Relaxed structures: I4/mmm TiAl3(001) on I-43m Ca4Al6O13(100)

5 cells of TiAl3(001) on 1 of Ca4Al6O13(100), with [2-10] along [001]; the film is strained by +2.9% and +2.9% in the plane and −1.3% along its normal. The learned potential PET-MAD placed the film on the substrate, for up to three pairs of terminations. DFT then relaxed up to 6 Å on each side of the interface, with the rest of the substrate held and the rest of the film rigid, and the same atoms of each slab alone.

The interface (75 Al, 20 Ca, 65 O and 15 Ti atoms), relaxed in r2SCAN+rVV10:
175
Lattice="8.7841 0 0 0 8.7841 0 0 0 50.4" pbc="T T F"
O 0.798 2.04 7.526
Ca 3.032 1.887 7.603
Al 0.293 3.564 8.096
O 1.289 4.854 8.529
O 4.991 1.2 8.623
Ca 7.353 1.173 8.726
O 7.483 3.464 8.685
O 5.714 5.687 9.185
O 3.197 3.094 9.35
Al 2.229 4.425 9.932
Al 6.621 4.373 9.905
Al 4.478 2.107 10.042
Al 4.611 6.43 10.198
O 8.444 0.33 10.374
O 3.149 5.717 10.699
O 5.654 3.172 10.783
O 1.282 3.696 11.228
O 7.582 5.138 11.163
O 3.624 1.178 11.264
O 5.221 7.58 11.286
Ca 1.317 1.418 11.373
Ca 7.533 7.421 11.392
Al 0.001 4.402 12.186
Al 4.389 8.777 12.277
Ca 5.776 3.036 13.045
Ca 2.992 5.713 13.05
O 5.582 0.815 13.249
O 8.02 3.184 13.187
O 0.766 5.644 13.164
O 3.183 7.943 13.232
O 1.229 1.229 13.634
O 7.555 7.555 13.634
Al 2.196 0 14.421
Al 6.588 0 14.421
Al 0 2.196 14.421
O 4.392 4.392 14.421
Al 0 6.588 14.421
O 7.555 1.229 15.208
O 1.229 7.555 15.208
O 3.163 0.787 15.651
O 0.787 3.163 15.651
O 7.997 5.621 15.651
O 5.621 7.997 15.651
Ca 3.043 3.043 15.771
Ca 5.742 5.742 15.771
Al 4.392 0 16.617
Al 0 4.392 16.617
Ca 7.434 1.349 17.464
Ca 1.349 7.434 17.464
O 5.179 1.229 17.584
O 7.555 3.605 17.584
O 1.229 5.179 17.584
O 3.605 7.555 17.584
O 3.163 3.163 18.026
O 5.621 5.621 18.026
O 0 0 18.813
Al 4.392 2.196 18.813
Al 2.196 4.392 18.813
Al 6.588 4.392 18.813
Al 4.392 6.588 18.813
O 5.621 3.163 19.6
O 3.163 5.621 19.6
O 3.605 1.229 20.043
O 1.229 3.605 20.043
O 7.555 5.179 20.043
O 5.179 7.555 20.043
Ca 1.349 1.349 20.163
Ca 7.434 7.434 20.163
Al 4.392 0 21.009
Al 0 4.392 21.009
Ca 5.742 3.043 21.856
Ca 3.043 5.742 21.856
O 5.621 0.787 21.976
O 7.997 3.163 21.976
O 0.787 5.621 21.976
O 3.163 7.997 21.976
O 1.229 1.229 22.418
O 7.555 7.555 22.418
Al 2.196 0 23.205
Al 6.588 0 23.205
Al 0 2.196 23.205
O 4.392 4.392 23.205
Al 0 6.588 23.205
O 7.555 1.229 23.992
O 1.229 7.555 23.992
O 3.164 0.801 24.407
O 0.773 3.175 24.446
O 5.589 7.927 24.39
O 8.034 5.667 24.472
Ca 3.022 3.026 24.618
Ca 5.806 5.69 24.603
Al 4.4 0.001 25.341
Al 0.031 4.425 25.424
O 5.193 1.323 26.158
Ca 7.512 1.5 26.227
Ca 1.228 7.442 26.237
O 7.517 3.768 26.366
O 1.249 5.137 26.449
O 3.577 7.635 26.416
O 3.022 3.064 26.965
O 5.609 5.703 26.955
O 0.346 0.386 27.246
Al 4.434 2.16 27.477
Al 4.148 6.413 27.461
Al 6.655 4.484 27.723
Al 2.085 4.349 27.781
O 5.716 3.092 28.232
O 3.058 5.625 28.467
Ca 1.747 1.287 28.603
O 3.97 1.106 28.79
O 1.128 3.445 28.984
O 7.571 5.048 29.078
Ca 5.647 1.829 29.959
Al 8.687 4.148 30.003
O 7.568 3.028 31.04
Al 6.891 4.339 32.302
Al 0.853 5.319 32.288
Al 2.545 0.028 32.423
Al 7.772 1.767 32.405
Al 3.462 6.184 32.414
Al 6.06 7.034 32.434
Al 8.671 7.952 32.398
Al 1.797 2.692 32.468
Al 4.315 3.558 32.517
Al 5.162 0.856 32.693
Ti 0.771 0.934 34.348
Ti 7.829 6.15 34.328
Ti 6.084 2.667 34.446
Al 8.71 3.563 34.422
Ti 2.559 4.452 34.408
Ti 4.285 7.908 34.442
Al 5.19 5.298 34.528
Al 1.651 7.063 34.458
Al 3.415 1.794 34.577
Al 6.948 8.776 34.569
Al 2.536 0.03 36.531
Al 5.187 0.908 36.547
Al 7.836 1.795 36.523
Al 1.657 2.68 36.529
Al 4.308 3.55 36.54
Al 6.965 4.421 36.517
Al 0.792 5.306 36.509
Al 3.422 6.179 36.528
Al 6.076 7.046 36.535
Al 8.709 7.928 36.527
Ti 6.946 0.032 38.595
Ti 3.432 1.789 38.595
Ti 8.703 3.546 38.595
Ti 5.189 5.303 38.595
Ti 1.675 7.059 38.595
Al 0.795 0.91 38.656
Al 6.066 2.667 38.656
Al 2.552 4.424 38.656
Al 7.823 6.181 38.656
Al 4.309 7.937 38.656
Al 2.553 0.031 40.776
Al 5.187 0.908 40.775
Al 7.823 1.788 40.776
Al 1.674 2.665 40.775
Al 4.31 3.545 40.776
Al 6.944 4.421 40.775
Al 0.796 5.301 40.776
Al 3.431 6.178 40.775
Al 6.066 7.058 40.776
Al 8.701 7.935 40.775
Ti 0.796 0.91 42.795
Ti 6.066 2.667 42.795
Ti 2.552 4.424 42.795
Ti 7.823 6.181 42.795
Ti 4.309 7.937 42.795
Al 6.945 0.03 42.895
Al 3.432 1.787 42.895
Al 8.702 3.544 42.895
Al 5.189 5.301 42.895
Al 1.675 7.058 42.895

The strained slab of I4/mmm TiAl3(001) alone (45 Al and 15 Ti atoms), relaxed in r2SCAN+rVV10:
60
Lattice="8.7841 0 0 0 8.7841 0 0 0 24" pbc="T T F"
Al 2.562 0.022 6.78
Al 5.198 0.899 6.78
Al 7.833 1.778 6.78
Al 1.684 2.656 6.78
Al 4.319 3.535 6.78
Al 6.955 4.413 6.78
Al 0.806 5.292 6.78
Al 3.441 6.17 6.78
Al 6.076 7.049 6.78
Al 8.711 7.927 6.78
Ti 0.805 0.9 8.729
Ti 6.076 2.657 8.729
Ti 2.562 4.414 8.729
Ti 7.833 6.17 8.729
Ti 4.319 7.927 8.729
Al 6.954 0.022 8.853
Al 3.441 1.779 8.853
Al 8.711 3.535 8.853
Al 5.197 5.292 8.853
Al 1.684 7.049 8.853
Al 2.562 0.023 10.867
Al 5.197 0.901 10.868
Al 7.833 1.78 10.867
Al 1.684 2.658 10.868
Al 4.319 3.537 10.868
Al 6.954 4.414 10.868
Al 0.806 5.293 10.867
Al 3.44 6.171 10.868
Al 6.076 7.05 10.867
Al 8.711 7.928 10.868
Ti 6.955 0.024 12.938
Ti 3.441 1.78 12.938
Ti 8.711 3.537 12.938
Ti 5.198 5.294 12.938
Ti 1.684 7.051 12.938
Al 0.804 0.902 12.999
Al 6.074 2.658 12.999
Al 2.561 4.415 12.999
Al 7.831 6.172 12.999
Al 4.318 7.929 12.999
Al 2.562 0.022 15.118
Al 5.196 0.899 15.118
Al 7.832 1.779 15.118
Al 1.683 2.656 15.118
Al 4.318 3.536 15.118
Al 6.953 4.413 15.118
Al 0.805 5.293 15.118
Al 3.439 6.17 15.118
Al 6.075 7.05 15.118
Al 8.71 7.926 15.118
Ti 0.804 0.902 17.138
Ti 6.075 2.658 17.138
Ti 2.561 4.415 17.138
Ti 7.832 6.172 17.138
Ti 4.318 7.929 17.138
Al 6.954 0.022 17.237
Al 3.441 1.779 17.237
Al 8.711 3.535 17.237
Al 5.197 5.292 17.237
Al 1.684 7.049 17.237
